Relaxed crystal structures

Ca3Ag2Zn2P4 (P-3m1), relaxed in r2SCAN:
{"group": "P-3m1", "cell": {"a": 4.213, "c": 14.487}, "sites": [["Ca", "1a", 0, 0, 0], ["Ca", "2c", 0, 0, 0.2717], ["Ag", "2d", "1/3", "2/3", 0.1371], ["Zn", "2d", "1/3", "2/3", 0.5623], ["P", "2d", "1/3", "2/3", 0.3916], ["P", "2d", "1/3", "2/3", 0.8648]]}
